Relaxed structures from a DFT study of interstitial O in a stack of monoclinic HfO2(010) between W(110) electrodes with 5.6 more O per nm²

They can include metastable forms and reference structures, such as a clean host or a free molecule. Learned potentials proposed many of the starting structures, and made any amorphous part.

A periodic cell (Hf56O125W75), relaxed in r2SCAN:
256
Lattice="10.59 0 0 -1.6816 10.0883 0 -0.566 0.2273 30.3975" pbc="T T T"
W 2.515 0.936 0.029
W 2.655 3.544 0.05
W 10.464 0.115 0.111
W 0.262 5.527 0.082
W 3.063 8.862 0.052
W 6.401 0.499 2.136
W 6.871 5.869 2.148
W 4.441 7.899 2.133
W 7.14 8.565 2.147
W 2.019 9.929 2.145
W 9.095 1.164 2.203
W 1.209 1.857 2.25
W 3.952 2.519 2.218
W 6.648 3.182 2.159
W 9.34 3.849 2.204
W 1.437 4.519 2.249
W 4.169 5.201 2.189
W -1.024 6.552 2.168
W 1.705 7.205 2.214
W -0.726 9.24 2.232
W 0.652 8.35 4.301
W 10.297 0.15 4.45
W 2.435 0.854 4.436
W 5.157 1.505 4.39
W 7.858 2.157 4.438
W 2.688 3.528 4.448
W 5.403 4.177 4.414
W 8.1 4.831 4.447
W 2.951 6.206 4.417
W 5.649 6.866 4.412
W 8.279 7.538 4.382
W 3.247 8.912 4.401
W 5.918 9.563 4.423
W -0.04 2.849 4.456
W 0.227 5.519 4.498
O -0.573 7.316 5.426
W 3.895 2.482 6.624
W 4.182 5.147 6.645
W 2.034 9.889 6.628
W 6.379 0.453 6.677
W 9.092 1.135 6.7
W 1.19 1.806 6.662
W 6.625 3.162 6.66
W 1.436 4.499 6.693
W 6.869 5.837 6.67
W 1.827 7.198 6.736
W 4.415 7.856 6.676
W 7.129 8.533 6.711
W 9.322 3.807 6.772
W -0.758 9.199 6.752
W -1.097 6.375 7.064
W 2.422 0.759 8.826
W 5.139 1.541 8.81
W 5.295 4.17 8.83
W 5.556 6.896 8.789
W 0.626 8.239 8.772
W 5.858 9.575 8.825
W 10.326 0.132 8.879
W 7.775 2.125 8.9
W 2.66 3.366 8.9
W 2.907 6.073 8.864
W -0.005 2.812 8.978
W 7.912 4.794 9.036
W 0.373 5.449 9.018
W 8.187 7.487 9.078
W 3.165 8.919 9.08
O -0.452 7.143 10.154
O 4.921 8.298 10.225
O -0.737 4.438 10.369
O 4.71 5.683 10.437
O 7.841 0.723 10.595
O 7.804 3.338 10.633
O 8.236 8.947 10.55
O 5.147 0.679 10.691
O -0.239 1.508 10.672
O 1.851 5.868 10.703
O 7.684 6.181 10.735
O 2.436 0.652 10.848
O 2.058 8.461 10.808
O 3.07 3.32 10.923
Hf 6.527 2.023 11.567
Hf 1.453 2.201 11.658
Hf 5.965 7.122 11.693
Hf 0.723 7.224 11.836
Hf 9.345 0.096 12.034
Hf 8.441 4.771 12.073
Hf 3.188 4.962 12.065
Hf 2.228 10.07 12.161
O 6.668 3.845 12.713
O 6.042 8.896 12.661
O 1.446 3.939 12.767
O 0.642 8.895 12.918
O -0.699 6.219 13.004
O 4.628 6.309 13.022
O 0.128 1.28 13.167
O 5.368 1.268 13.176
O 8.006 1.326 13.165
O 7.24 6.257 13.227
O 2.723 1.342 13.286
O 1.98 6.334 13.268
O 3.318 8.867 13.484
O 8.539 8.921 13.512
O 9.377 3.805 13.564
O 4.058 3.888 13.591
Hf 5.81 4.899 14.24
Hf 4.991 9.947 14.176
Hf 0.507 4.902 14.266
Hf -0.37 9.996 14.292
Hf 8.508 7.209 14.649
Hf 9.339 2.115 14.698
Hf 4.056 2.158 14.717
Hf 3.242 7.217 14.701
O 5.809 3.188 15.346
O 5.005 8.228 15.293
O 0.498 3.173 15.351
O -0.362 8.229 15.35
O 7.929 0.734 15.685
O 1.78 5.793 15.733
O 7.079 5.787 15.72
O -0.023 0.74 15.815
O 5.295 0.731 15.782
O 2.631 0.752 15.753
O -0.874 5.793 15.751
O 4.436 5.806 15.764
O 2.316 8.248 16.149
O 3.152 3.198 16.195
O 8.448 3.18 16.171
O 7.611 8.228 16.153
Hf 6.712 2.122 16.832
Hf 0.562 7.182 16.833
Hf 5.876 7.175 16.828
Hf 1.412 2.143 16.863
Hf 3.151 4.942 17.271
Hf 8.441 4.928 17.257
Hf 2.319 9.982 17.269
Hf 7.604 9.957 17.279
O 1.413 3.888 17.927
O 6.705 3.874 17.917
O 0.577 8.924 17.923
O 5.86 8.921 17.91
O 0.128 1.266 18.316
O 5.424 1.275 18.299
O -0.722 6.314 18.283
O 4.582 6.318 18.287
O 2.777 1.277 18.381
O 8.071 1.265 18.373
O 1.933 6.332 18.369
O 7.227 6.319 18.373
O 4.058 3.886 18.759
O 9.345 3.876 18.75
O 3.223 8.929 18.756
O 8.505 8.92 18.765
Hf 0.495 4.922 19.42
Hf 5.8 4.922 19.42
Hf -0.33 9.968 19.427
Hf 4.964 9.974 19.425
Hf 4.055 2.146 19.858
Hf 9.349 2.145 19.868
Hf 3.214 7.195 19.85
Hf 8.506 7.186 19.864
O 0.494 3.183 20.503
O 5.793 3.192 20.52
O -0.34 8.232 20.508
O 4.966 8.242 20.51
O 2.633 0.737 20.879
O 7.928 0.746 20.899
O 1.784 5.804 20.858
O 7.078 5.811 20.884
O -0.019 0.753 20.999
O 5.283 0.756 20.976
O -0.858 5.795 20.956
O 4.439 5.809 20.954
O 3.123 3.19 21.308
O 8.426 3.196 21.329
O 2.308 8.246 21.335
O 7.619 8.244 21.368
Hf 1.408 2.122 22.017
Hf 6.708 2.136 22.024
Hf 0.578 7.178 22.001
Hf 5.876 7.206 22.014
Hf 3.154 4.933 22.406
Hf 8.448 4.938 22.444
Hf 2.332 9.976 22.451
Hf 7.606 9.975 22.484
O 1.421 3.872 23.061
O 6.72 3.873 23.107
O 0.58 8.911 23.129
O 5.869 8.929 23.141
O 0.126 1.242 23.548
O 2.779 1.28 23.483
O 5.43 1.272 23.515
O -0.715 6.343 23.467
O 1.955 6.333 23.48
O 4.599 6.346 23.473
O 8.063 1.272 23.566
O 7.245 6.333 23.553
O 4.085 3.897 23.85
O 9.351 3.862 23.872
O 3.241 8.922 23.932
O 8.489 8.915 23.997
Hf 0.51 4.93 24.531
Hf 5.82 4.96 24.56
Hf -0.343 9.913 24.59
Hf 4.944 9.955 24.649
Hf 3.984 2.191 24.998
Hf 3.261 7.166 25.024
Hf 9.283 2.163 25.069
Hf 8.523 7.181 25.113
O 0.4 3.221 25.632
O 5.632 3.32 25.747
O 4.943 8.248 25.803
O -0.382 8.272 25.837
O 2.549 0.783 25.946
O 1.858 5.777 25.927
O 7.146 5.776 26.048
O 7.826 0.784 26.101
O -0.795 5.783 26.06
O 4.498 5.809 26.123
O 5.186 0.902 26.274
O 2.951 3.227 26.347
O 8.208 3.27 26.36
O 2.269 8.321 26.387
O -0.187 0.869 26.484
O 7.502 8.272 26.57
Hf 0.77 7.022 27.131
Hf 6.576 2.353 27.236
Hf 5.956 6.999 27.203
Hf 1.224 2.349 27.281
Hf 2.044 10.017 27.43
Hf 3.498 4.717 27.683
Hf 8.841 4.79 27.694
Hf 7.367 9.974 27.659
O -0.523 3.188 28.275
O 2.316 1.055 28.435
O 2.437 6.365 28.388
O 4.796 3.062 28.539
O 1.907 3.814 28.483
O -0.245 5.959 28.48
O 7.497 1.069 28.631
O 7.654 6.355 28.637
O 1.025 8.584 28.612
O 7.293 3.726 28.696
O 5.061 5.793 28.681
O 5.791 8.452 28.71
O -1.807 9.04 28.993
O 3.401 10.263 29.015
W 4.614 1.805 30.335
W -0.533 3.005 30.259
W 4.825 4.413 30.348
W 7.859 7.693 30.326
W -0.125 8.486 30.308
W 5.412 9.835 30.265
W 7.442 2.373 30.371
W 7.578 5.055 30.364
W 2.39 6.434 30.365
W 5.097 7.132 30.391

A periodic cell (Hf56O125W75), relaxed in r2SCAN:
256
Lattice="10.59 0 0 -1.6816 10.0883 0 -0.566 0.2273 30.3975" pbc="T T T"
W 2.527 0.934 0.025
W 2.676 3.538 0.047
W 3.063 8.858 0.049
W 10.45 0.117 0.099
W 0.263 5.536 0.08
W 6.41 0.496 2.134
W 4.455 7.902 2.131
W 2.021 9.928 2.145
W 9.103 1.162 2.211
W 1.214 1.853 2.242
W 3.966 2.515 2.216
W 6.662 3.18 2.159
W 9.355 3.847 2.204
W 1.457 4.511 2.23
W 4.189 5.199 2.182
W 6.886 5.862 2.151
W -1.011 6.555 2.193
W 1.703 7.201 2.214
W 7.156 8.555 2.174
W -0.717 9.255 2.205
W 0.598 8.363 4.274
W 2.435 0.853 4.431
W 5.165 1.501 4.387
W 7.863 2.16 4.438
W 2.702 3.519 4.439
W 5.417 4.178 4.413
W 2.985 6.196 4.4
W 5.673 6.866 4.415
W 8.309 7.549 4.397
W 3.235 8.902 4.41
W 5.921 9.567 4.426
W 10.313 0.13 4.458
W -0.03 2.83 4.452
W 8.126 4.857 4.459
W 0.234 5.476 4.455
O 0.084 7.115 5.68
W 3.905 2.485 6.623
W 4.179 5.151 6.648
W 2.033 9.896 6.631
W 6.375 0.454 6.676
W 9.088 1.14 6.697
W 1.197 1.806 6.665
W 6.629 3.16 6.659
W 1.457 4.466 6.699
W 6.861 5.829 6.681
W 4.435 7.858 6.675
W 7.136 8.533 6.69
W 9.324 3.815 6.76
W 1.817 7.209 6.752
W -0.783 9.222 6.776
W -1.163 6.409 7
W 2.437 0.776 8.832
W 5.139 1.537 8.814
W 5.302 4.17 8.826
W 5.554 6.897 8.797
W 0.615 8.269 8.792
W 5.855 9.571 8.816
W 10.316 0.138 8.881
W 7.773 2.124 8.902
W 2.655 3.364 8.912
W 2.914 6.066 8.87
W -0.01 2.825 8.979
W 7.933 4.785 9.042
W 0.367 5.469 8.983
W 8.164 7.484 9.07
W 3.168 8.899 9.076
O -0.466 7.143 10.136
O 4.914 8.302 10.226
O -0.761 4.46 10.334
O 4.696 5.688 10.44
O 8.241 8.953 10.547
O 7.839 0.718 10.593
O 7.813 3.326 10.644
O 5.141 0.678 10.693
O -0.244 1.515 10.671
O 1.823 5.855 10.691
O 7.673 6.182 10.734
O 2.054 8.453 10.807
O 2.433 0.649 10.852
O 3.068 3.322 10.928
Hf 6.523 2.018 11.569
Hf 1.449 2.198 11.658
Hf 5.954 7.122 11.694
Hf 0.705 7.22 11.828
Hf 9.34 0.094 12.033
Hf 8.427 4.771 12.076
Hf 3.176 4.965 12.067
Hf 2.224 10.064 12.161
O 6.655 3.844 12.711
O 6.035 8.895 12.661
O 1.435 3.937 12.765
O 0.632 8.89 12.913
O -0.71 6.216 13
O 4.617 6.309 13.025
O 0.123 1.277 13.166
O 5.362 1.265 13.178
O 8 1.324 13.166
O 7.23 6.254 13.229
O 2.718 1.337 13.287
O 1.968 6.336 13.261
O 3.311 8.864 13.485
O 8.532 8.919 13.513
O 9.369 3.803 13.561
O 4.045 3.888 13.591
Hf 5.799 4.898 14.242
Hf 4.985 9.945 14.178
Hf 0.498 4.901 14.265
Hf -0.375 9.993 14.29
Hf 9.333 2.114 14.698
Hf 4.049 2.156 14.716
Hf 3.234 7.215 14.701
Hf 8.499 7.208 14.651
O 5.801 3.187 15.346
O -0.368 8.227 15.35
O 4.997 8.226 15.294
O 0.491 3.172 15.35
O 7.923 0.733 15.686
O -0.881 5.792 15.749
O 1.773 5.793 15.73
O 7.071 5.787 15.721
O -0.029 0.739 15.814
O 5.289 0.73 15.783
O 2.624 0.75 15.753
O 4.428 5.805 15.765
O 2.309 8.247 16.15
O 3.145 3.196 16.195
O 8.442 3.179 16.17
O 7.604 8.228 16.154
Hf 6.706 2.122 16.833
Hf 0.557 7.181 16.834
Hf 5.869 7.174 16.83
Hf 1.406 2.142 16.863
Hf 3.145 4.94 17.272
Hf 8.435 4.927 17.258
Hf 2.313 9.982 17.271
Hf 7.599 9.957 17.28
O 1.407 3.887 17.927
O 6.699 3.873 17.917
O 0.571 8.923 17.924
O 5.854 8.921 17.911
O 0.123 1.265 18.316
O 5.419 1.275 18.3
O -0.727 6.313 18.283
O 4.576 6.318 18.288
O 2.772 1.277 18.382
O 8.066 1.265 18.374
O 1.927 6.332 18.368
O 7.222 6.318 18.374
O 4.053 3.886 18.759
O 9.34 3.875 18.751
O 3.218 8.929 18.756
O 8.5 8.919 18.765
Hf 0.49 4.922 19.421
Hf 5.795 4.922 19.422
Hf -0.335 9.968 19.428
Hf 4.959 9.975 19.426
Hf 4.051 2.145 19.859
Hf 9.345 2.145 19.868
Hf 3.21 7.194 19.851
Hf 8.502 7.186 19.865
O 0.489 3.184 20.504
O 5.788 3.192 20.521
O -0.344 8.232 20.508
O 4.962 8.242 20.511
O 2.629 0.738 20.879
O 7.924 0.746 20.899
O 1.78 5.805 20.858
O 7.074 5.811 20.885
O -0.022 0.753 20.999
O 5.279 0.756 20.976
O -0.861 5.795 20.956
O 4.436 5.809 20.954
O 3.119 3.191 21.307
O 8.423 3.196 21.329
O 2.304 8.247 21.335
O 7.615 8.244 21.367
Hf 1.404 2.122 22.017
Hf 6.705 2.136 22.024
Hf 0.575 7.179 22.001
Hf 5.874 7.206 22.014
Hf 3.151 4.933 22.406
Hf 8.445 4.939 22.445
Hf 2.328 9.977 22.451
Hf 7.603 9.976 22.485
O 1.418 3.873 23.06
O 6.718 3.874 23.107
O 0.577 8.912 23.129
O 5.866 8.931 23.139
O 0.123 1.243 23.547
O 2.776 1.282 23.482
O 5.427 1.273 23.514
O -0.717 6.343 23.467
O 1.953 6.333 23.479
O 4.597 6.346 23.472
O 8.061 1.273 23.565
O 7.243 6.334 23.553
O 4.084 3.898 23.849
O 9.349 3.863 23.872
O 3.239 8.923 23.93
O 8.487 8.916 23.997
Hf 0.509 4.931 24.531
Hf 5.819 4.962 24.56
Hf -0.345 9.914 24.591
Hf 4.943 9.956 24.647
Hf 3.983 2.191 24.995
Hf 3.26 7.167 25.022
Hf 9.282 2.164 25.069
Hf 8.522 7.18 25.112
O 0.399 3.221 25.63
O 5.63 3.322 25.744
O 4.945 8.247 25.797
O -0.382 8.272 25.836
O 2.551 0.782 25.944
O 1.858 5.778 25.925
O 7.146 5.776 26.048
O 7.826 0.784 26.098
O -0.794 5.784 26.06
O 4.498 5.811 26.123
O 5.188 0.903 26.272
O 2.951 3.228 26.344
O 8.209 3.27 26.363
O 2.271 8.322 26.385
O -0.187 0.869 26.481
O 7.503 8.27 26.569
Hf 0.771 7.025 27.13
Hf 6.573 2.357 27.235
Hf 5.955 7.002 27.203
Hf 1.225 2.349 27.279
Hf 2.047 10.018 27.429
Hf 3.502 4.715 27.68
Hf 8.842 4.793 27.695
Hf 7.361 9.974 27.653
O -0.518 3.191 28.273
O 2.316 1.053 28.43
O 2.443 6.364 28.388
O 4.801 3.059 28.531
O 1.913 3.811 28.483
O -0.238 5.956 28.479
O 7.492 1.073 28.626
O 7.66 6.361 28.64
O 1.027 8.584 28.608
O 7.293 3.731 28.699
O 5.067 5.789 28.683
O 5.774 8.463 28.691
O -1.812 9.039 28.999
O 3.407 10.257 29.016
W 4.627 1.798 30.337
W -0.528 2.999 30.257
W 4.834 4.406 30.345
W 7.862 7.694 30.338
W -0.121 8.484 30.31
W 5.418 9.833 30.258
W 7.453 2.375 30.367
W 7.593 5.058 30.367
W 2.397 6.436 30.362
W 5.115 7.131 30.393

A periodic cell (Hf56O125W75), relaxed in r2SCAN:
256
Lattice="10.59 0 0 -1.6816 10.0883 0 -0.566 0.2273 30.3975" pbc="T T T"
W 2.509 0.899 0.033
W 10.46 0.084 0.117
W 2.665 3.521 0.055
W 0.252 5.504 0.08
W 3.057 8.836 0.051
W 6.395 0.473 2.111
W 6.657 3.16 2.144
W 4.423 7.848 2.096
W 7.161 8.518 2.136
W 9.112 1.139 2.211
W 3.96 2.488 2.216
W 9.361 3.824 2.204
W 1.454 4.499 2.241
W 4.188 5.173 2.185
W 6.889 5.839 2.151
W -1.004 6.535 2.205
W 1.687 7.179 2.232
W -0.72 9.221 2.248
W 1.984 9.871 2.185
W 1.22 1.835 2.251
W 5.844 9.395 4.239
W 10.382 0.123 4.44
W 2.432 0.807 4.441
W 5.144 1.491 4.378
W 7.88 2.205 4.392
W 2.714 3.501 4.433
W 5.43 4.159 4.42
W 8.146 4.856 4.446
W 2.963 6.182 4.409
W 5.674 6.824 4.404
W 8.389 7.539 4.448
W 3.211 8.878 4.409
W -0.011 2.831 4.47
W 0.25 5.512 4.489
W 0.503 8.195 4.459
O 7.997 0.583 5.634
W 3.927 2.494 6.629
W 4.193 5.163 6.638
W 2.033 9.893 6.634
W 6.309 0.456 6.749
W 1.273 1.837 6.671
W 6.646 3.217 6.676
W 1.474 4.516 6.681
W 6.922 5.865 6.676
W 1.771 7.212 6.685
W 4.44 7.848 6.675
W -0.71 9.202 6.715
W 9.382 3.859 6.757
W -0.981 6.525 6.76
W 7.206 8.53 6.754
W 9.298 1.232 6.955
W 2.467 0.793 8.835
W 5.166 1.588 8.847
W 5.338 4.211 8.794
W 5.583 6.907 8.789
W 0.66 8.271 8.765
W 5.878 9.587 8.831
W 7.745 2.174 8.923
W 2.677 3.397 8.926
W 2.937 6.1 8.855
W -0.115 0.173 8.986
W 0.055 2.912 9.031
W 8.055 4.833 9.011
W 0.389 5.535 8.96
W 8.251 7.515 9.016
W 3.194 8.925 9.089
O -0.448 7.177 10.12
O 4.94 8.317 10.231
O -0.733 4.507 10.327
O 4.71 5.723 10.433
O 8.196 8.948 10.539
O 7.87 0.757 10.573
O 7.821 3.381 10.647
O 5.172 0.669 10.698
O -0.242 1.529 10.675
O 1.833 5.88 10.684
O 7.7 6.226 10.718
O 2.057 8.477 10.805
O 2.456 0.676 10.865
O 3.104 3.338 10.941
Hf 6.54 2.048 11.577
Hf 1.467 2.223 11.657
Hf 5.973 7.142 11.681
Hf 0.716 7.239 11.823
Hf 9.339 0.102 12.044
Hf 8.426 4.811 12.075
Hf 3.191 4.992 12.06
Hf 2.236 10.084 12.167
O 6.662 3.865 12.716
O 6.04 8.916 12.664
O 1.448 3.96 12.76
O 0.64 8.908 12.913
O -0.701 6.238 12.998
O 4.632 6.329 13.021
O 0.132 1.29 13.162
O 5.372 1.287 13.177
O 8.01 1.341 13.161
O 7.241 6.272 13.226
O 2.73 1.355 13.297
O 1.977 6.358 13.256
O 9.377 3.821 13.549
O 3.317 8.881 13.49
O 8.54 8.932 13.51
O 4.049 3.913 13.595
Hf 5.803 4.917 14.243
Hf 4.988 9.96 14.181
Hf 0.505 4.917 14.258
Hf -0.366 10.01 14.29
Hf 9.341 2.135 14.694
Hf 4.055 2.176 14.718
Hf 3.24 7.229 14.701
Hf 8.507 7.223 14.653
O 0.497 3.187 15.345
O 5.807 3.204 15.347
O 5.002 8.241 15.295
O -0.364 8.241 15.35
O 7.929 0.748 15.682
O -0.876 5.804 15.747
O 1.778 5.804 15.726
O 7.077 5.801 15.72
O 5.292 0.744 15.782
O -0.026 0.755 15.811
O 2.628 0.762 15.756
O 4.433 5.82 15.766
O 2.312 8.258 16.149
O 3.147 3.208 16.197
O 8.446 3.193 16.167
O 7.607 8.242 16.152
Hf 6.709 2.132 16.832
Hf 0.56 7.19 16.833
Hf 5.872 7.184 16.831
Hf 1.407 2.152 16.862
Hf 8.438 4.938 17.257
Hf 3.147 4.951 17.272
Hf 2.314 9.992 17.269
Hf 7.602 9.969 17.278
O 1.407 3.896 17.925
O 6.702 3.882 17.916
O 0.573 8.93 17.923
O 5.856 8.931 17.909
O 0.123 1.271 18.314
O 5.42 1.281 18.298
O -0.726 6.319 18.281
O 4.577 6.324 18.287
O 2.771 1.285 18.381
O 8.065 1.274 18.372
O 1.927 6.339 18.367
O 7.222 6.327 18.372
O 9.339 3.881 18.749
O 4.052 3.891 18.758
O 3.217 8.934 18.755
O 8.499 8.925 18.763
Hf 0.488 4.925 19.42
Hf 5.794 4.925 19.42
Hf -0.337 9.97 19.427
Hf 4.957 9.978 19.425
Hf 4.049 2.149 19.858
Hf 9.343 2.149 19.867
Hf 3.208 7.199 19.85
Hf 8.5 7.191 19.864
O 0.487 3.186 20.503
O 5.786 3.194 20.519
O -0.346 8.234 20.507
O 4.959 8.244 20.509
O 2.626 0.737 20.878
O 7.921 0.746 20.898
O 1.777 5.804 20.856
O 7.072 5.811 20.882
O -0.027 0.755 20.998
O 5.275 0.757 20.974
O -0.866 5.797 20.955
O 4.431 5.81 20.952
O 3.114 3.19 21.305
O 8.418 3.195 21.327
O 2.299 8.246 21.334
O 7.61 8.244 21.365
Hf 1.399 2.119 22.016
Hf 6.699 2.133 22.023
Hf 0.57 7.176 22.001
Hf 5.868 7.203 22.013
Hf 3.146 4.931 22.405
Hf 8.44 4.936 22.443
Hf 2.323 9.975 22.45
Hf 7.597 9.974 22.483
O 1.412 3.868 23.061
O 6.712 3.869 23.105
O 0.57 8.907 23.128
O 5.859 8.926 23.137
O 0.116 1.236 23.547
O 2.769 1.276 23.481
O 5.421 1.266 23.512
O -0.724 6.337 23.467
O 1.944 6.329 23.479
O 4.588 6.34 23.469
O 7.234 6.329 23.548
O 8.053 1.268 23.564
O 4.076 3.89 23.846
O 9.34 3.856 23.871
O 3.229 8.917 23.929
O 8.477 8.908 23.996
Hf 0.498 4.921 24.531
Hf 5.809 4.953 24.557
Hf -0.356 9.904 24.59
Hf 4.934 9.946 24.647
Hf 3.975 2.183 24.994
Hf 3.249 7.158 25.021
Hf 9.271 2.154 25.07
Hf 8.513 7.17 25.111
O 0.385 3.213 25.633
O 5.621 3.311 25.745
O 4.934 8.237 25.794
O -0.392 8.261 25.835
O 2.535 0.776 25.945
O 1.848 5.763 25.925
O 7.135 5.765 26.04
O 7.816 0.77 26.098
O -0.807 5.772 26.062
O 4.486 5.8 26.116
O 5.173 0.889 26.271
O 2.938 3.219 26.339
O 8.195 3.257 26.363
O 2.256 8.306 26.385
O -0.197 0.855 26.482
O 7.492 8.258 26.566
Hf 0.757 7.006 27.133
Hf 6.562 2.336 27.234
Hf 5.945 6.985 27.198
Hf 1.219 2.332 27.275
Hf 2.028 10.001 27.427
Hf 3.48 4.709 27.674
Hf 8.834 4.769 27.7
Hf 7.358 9.954 27.657
O -0.529 3.16 28.279
O 2.303 1.038 28.437
O 2.424 6.346 28.386
O 4.787 3.039 28.54
O 1.907 3.784 28.487
O -0.247 5.93 28.48
O 7.489 1.051 28.625
O 7.648 6.336 28.632
O 1.014 8.561 28.611
O 7.284 3.701 28.704
O 5.054 5.764 28.667
O 5.764 8.442 28.691
O -1.818 9.015 28.999
O 3.377 10.245 29.008
W 4.597 1.769 30.333
W -0.529 2.986 30.266
W 4.823 4.389 30.335
W 7.875 7.653 30.336
W -0.112 8.475 30.326
W 5.432 9.806 30.261
W 7.447 2.342 30.364
W 7.584 5.032 30.369
W 2.38 6.407 30.368
W 5.114 7.102 30.38
